Relaxed structures from a DFT study of gaseous C2F; name: fluoroethynyl radical

They can include metastable forms and fragments. An ion may have rearranged or come apart. Learned potentials proposed many of the starting structures.

The neutral form of the molecule with SMILES [C]#CF (2 C and 1 F atoms, doublet), relaxed in ωB97X-D3(BJ):
3
pbc="F F F"
C -1.167 0.508 -0.005
C -0.016 -0.053 0.008
F 1.184 -0.454 -0.003

The cation of the molecule with SMILES [C]#CF (2 C and 1 F atoms, charge +1, triplet), relaxed in ωB97X-D3(BJ):
3
pbc="F F F"
C -1.201 0.516 -0.08
C 0.029 -0.073 0.087
F 1.172 -0.443 -0.007

The anion of the molecule with SMILES [C]#CF (2 C and 1 F atoms, charge -1, singlet), relaxed in ωB97X-D3(BJ):
3
pbc="F F F"
C -1.185 0.455 0.002
C -0.031 0.012 0
F 1.216 -0.467 -0.003
